Relaxed surfaces of Mg2Ti7O15 (P21/m)

Miller indices refer to the conventional cell with roughly a = 5.2 Å, b = 10.0 Å, c = 10.6 Å, beta = 96.1°. A slab's termination, or an adsorbate's site, needn't be the most stable one. Unless it was free, the lattice is the bulk crystal's, which may come from another functional.

A (12-2) slab (16 Mg, 120 O and 56 Ti atoms, net moment 16 μB), relaxed in r2SCAN with the first 88 atoms held:
192
Lattice="14.0332 0 0 6.8898 12.6952 0 0 0 28.7433" pbc="T T F"
O 11.456 6.289 11.601
Mg 18.048 8.678 11.69
O 6.059 8.748 11.78
O 10.481 10.526 11.836
O 10.268 0.702 11.851
O 14.734 2.478 11.879
Ti 2.701 2.554 11.977
O 9.273 4.947 12.047
O 3.196 4.417 12.217
Ti 7.354 5.065 12.154
O 2.324 0.461 12.266
Ti 16.865 11.511 12.264
Ti 0.359 0.526 12.432
O 14.901 11.576 12.43
Ti 9.87 6.972 12.543
O 14.029 7.62 12.479
O 7.952 7.09 12.65
Ti 14.524 9.483 12.72
O 16.524 9.559 12.817
O 6.957 11.335 12.845
O 6.743 1.511 12.86
O 11.166 3.289 12.917
Mg 13.21 3.359 13.007
O 5.769 5.748 13.095
O 13.712 5.287 13.229
Ti 3.804 5.894 13.198
O 12.818 1.238 13.303
Ti 13.315 12.325 13.321
Ti 10.871 1.381 13.42
Ti 6.353 7.799 13.51
O 10.481 8.374 13.519
O 11.397 12.4 13.461
O 4.407 7.878 13.677
Mg 10.996 10.288 13.749
O 3.196 2.338 13.843
O 13.073 10.328 13.801
O 17.473 12.106 13.934
O 7.596 4.117 13.976
Mg 9.674 4.157 14.027
O 16.263 6.566 14.099
O 9.273 2.044 14.316
O 10.188 6.071 14.257
Ti 14.316 6.645 14.267
Ti 2.908 0.368 14.357
O 0.962 0.511 14.474
Ti 7.354 2.12 14.456
O 6.957 9.157 14.547
Ti 16.865 8.551 14.578
O 14.901 8.696 14.681
Mg 7.46 11.085 14.77
O 7.036 0.238 14.916
O 13.712 3.11 14.931
O 9.504 11.155 14.86
O 4.146 4.885 14.959
Ti 6.146 4.962 15.057
O 12.717 7.355 15.127
Ti 10.799 7.472 15.234
Ti 13.42 1.223 15.344
O 5.769 2.868 15.346
O 6.641 6.825 15.297
O 11.456 1.288 15.51
Ti 3.804 2.934 15.512
Ti 13.315 9.38 15.623
O 17.473 10.027 15.559
O 11.397 9.497 15.73
Ti 17.969 11.89 15.799
O 3.512 1.047 15.925
O 10.188 3.918 15.94
O 19.969 11.966 15.897
O 14.611 5.696 15.997
Mg 16.655 5.767 16.087
O 9.214 8.155 16.175
O 17.157 7.694 16.309
Ti 7.249 8.301 16.278
Ti 9.87 2.037 16.401
O 2.229 3.645 16.382
O 7.952 2.112 16.541
Ti 14.316 3.789 16.5
Ti 9.798 10.207 16.59
O 13.926 10.781 16.599
Mg 7.551 0 16.829
O 7.852 10.286 16.757
O 9.628 0.04 16.881
O 6.641 4.745 16.923
O 14.029 1.819 17.013
O 11.041 6.524 17.056
Mg 13.119 6.564 17.107
O 5.674 8.974 17.179
O 10.963 3.57 7.311
Ti 12.757 3.327 7.727
O 17.373 9.903 7.74
O 13.917 4.606 8.247
O 7.865 4.246 8.284
O 14.726 8.408 8.276
Ti 9.688 4.067 8.534
Ti 16.561 8.397 8.471
O 16.637 6.542 8.73
Mg 14.582 6.386 8.768
O 13.638 11.003 8.772
O 11.096 0.079 8.897
O 13.346 2.067 8.96
Ti 12.927 0.178 9.115
O 11.365 9.139 9.238
O 19.674 10.899 9.228
O 10.413 5.488 9.343
Ti 13.305 9.284 9.264
Ti 17.801 10.816 9.289
O 4.672 4.853 9.387
Ti 6.491 4.744 9.466
Ti 11.129 7.245 9.823
O 13.029 7.181 9.774
O 10.165 11.814 9.772
O 7.682 0.874 9.958
Mg 9.666 0.981 9.999
O 10.084 2.975 10.001
O 17.122 9.027 10.009
O 2.299 3.438 10.083
Ti 14.481 3.586 10.064
O 16.208 11.513 10.246
Ti 3.093 5.327 10.26
O 7.065 6.163 10.344
Ti 9.864 10.052 10.256
Ti 14.308 11.796 10.294
O 7.993 9.939 10.363
O 15.014 5.555 10.575
Mg 7.631 7.993 10.821
O 9.626 7.951 10.761
O 20.746 12.643 10.758
O 13.917 9.702 10.895
Mg 6.213 1.757 11.005
O 6.742 3.707 10.974
O 12.805 4.207 10.982
O 4.189 1.711 11.166
Ti 10.862 4.266 11.197
Ti 6.376 10.664 11.216
O 12.699 12.31 11.26
Ti 10.798 12.481 11.342
O 3.635 6.682 11.421
O 18.433 10.793 11.405
Ti 13.468 6.113 11.509
Ti 17.776 9.064 17.328
O 12.722 4.431 17.399
O 13.54 8.514 17.377
Ti 6.344 2.653 17.481
O 4.4 2.971 17.528
Ti 10.785 4.505 17.62
Ti 6.318 10.923 17.723
Mg 3.995 0.799 17.803
O 5.97 0.928 17.77
O 18.39 11.098 17.771
O 10.37 11.543 17.804
O 10.436 2.591 18.01
O 3.232 5.521 17.951
Ti 9.487 7.205 17.967
O 7.572 7.296 18.002
O 16.209 9.779 18.198
Ti 2.89 3.617 18.487
O 9.156 5.339 18.502
O 10.058 9.021 18.48
Ti 14.044 9.919 18.476
O 14.978 3.713 18.557
Ti 7.219 5.194 18.564
Ti 16.676 11.671 18.727
O 2.469 1.689 18.849
Ti 14.647 1.677 18.776
O 14.028 6.177 18.804
O 14.924 11.784 18.844
O 7.131 12.472 18.757
O 6.974 3.454 19.027
Mg 6.04 8.064 19.001
O 18.101 8.066 19.004
O 12.471 10.386 19.347
Ti 10.648 10.487 19.307
O 6.71 9.871 19.437
Ti 3.876 6.043 19.52
O 5.789 6.097 19.533
Mg 11.374 2.282 19.648
O 11.529 4.323 19.605
Ti 13.332 4.433 19.556
O 10.828 0.41 19.858
O 13.332 2.405 19.881
O 3.534 4.278 20.033
O 14.549 8.686 20.023
Mg 16.58 8.857 19.998
Ti 7.474 11.301 20.236
Ti 14.617 6.843 20.326
O 16.444 6.829 20.538
O 17.271 10.627 20.506
O 9.294 11.045 20.48
Ti 18.417 11.908 21.048
O 13.791 5.36 21.092
O 20.233 11.785 21.46

A (010) slab (8 Mg, 60 O and 28 Ti atoms, net moment 7.8 μB), relaxed in r2SCAN with the first 48 atoms held:
96
Lattice="5.2104 0 0 1.1428 10.5284 0 0 0 33.3847" pbc="T T F"
O 0.411 0.167 12.398
O 4.261 3.665 12.413
O 2.936 7.185 12.351
Ti 2.621 3.025 12.844
O 2.842 1.089 12.874
O 1.47 4.605 12.885
Ti 1.271 6.529 12.91
O 5.312 8.116 12.859
Ti 5.135 10.074 12.9
Ti 1.218 0.454 14.164
O 1.042 2.412 14.205
Ti 5.082 3.999 14.154
O 4.884 5.924 14.179
Ti 3.732 7.503 14.22
O 3.511 9.44 14.19
O 3.417 3.343 14.713
O 2.092 6.863 14.651
O 5.943 10.362 14.666
O 2.017 0.836 16.033
Ti 2.087 2.831 16.033
O 0.672 4.25 16.033
Mg 0.738 6.339 16.033
O 4.511 7.797 16.033
Mg 4.582 9.849 16.033
O 3.417 3.343 17.352
O 2.092 6.863 17.414
O 5.943 10.362 17.399
Ti 3.732 7.503 17.846
Ti 1.218 0.454 17.902
O 1.042 2.412 17.86
Ti 5.082 3.999 17.911
O 4.884 5.924 17.886
O 3.511 9.44 17.875
O 2.842 1.089 19.191
Ti 2.621 3.025 19.221
O 1.47 4.605 19.18
Ti 1.271 6.529 19.155
O 5.312 8.116 19.206
Ti 5.135 10.074 19.165
O 0.411 0.167 19.668
O 4.261 3.665 19.652
O 2.936 7.185 19.714
Mg 1.771 0.68 21.034
O 1.842 2.731 21.034
Mg 5.615 4.189 21.034
O 5.681 6.279 21.034
Ti 4.266 7.697 21.034
O 4.337 9.693 21.034
O 3.448 3.348 7.436
O 2.102 6.877 7.444
O 5.962 10.373 7.4
O 0.953 2.381 7.929
O 4.809 5.905 7.913
O 3.467 9.401 7.882
Ti 1.152 0.446 8.087
Ti 4.984 3.935 8.095
Ti 3.651 7.473 8.085
Ti 1.186 6.491 9.016
Ti 5.065 10.045 8.991
Ti 2.553 3.01 9.074
O 2.834 1.076 9.205
O 1.474 4.608 9.218
O 5.293 8.114 9.245
O 0.386 0.13 9.7
O 4.236 3.661 9.724
O 2.911 7.188 9.76
O 5.643 6.287 11.041
Mg 1.789 0.69 11.054
O 1.847 2.726 11.056
Mg 5.646 4.193 11.062
Ti 4.287 7.717 11.083
O 4.312 9.67 11.051
O 0.404 0.128 22.399
O 4.242 3.691 22.394
O 2.93 7.184 22.354
Ti 2.628 3.034 22.799
O 2.858 1.096 22.883
O 1.49 4.614 22.898
Ti 1.283 6.533 22.876
O 5.32 8.113 22.862
Ti 5.132 10.066 22.872
O 0.957 2.385 24.081
O 4.852 5.923 24.119
O 3.488 9.41 24.131
Ti 1.202 0.45 24.187
Ti 5.063 3.992 24.176
Ti 3.739 7.503 24.262
O 2.102 6.865 24.715
O 5.939 10.367 24.74
O 3.454 3.346 24.806
Ti 1.928 2.768 25.768
Mg 5.838 6.291 25.832
Mg 4.46 9.798 25.841
O 2.129 0.865 25.983
O 0.824 4.317 25.989
O 4.603 7.829 25.954
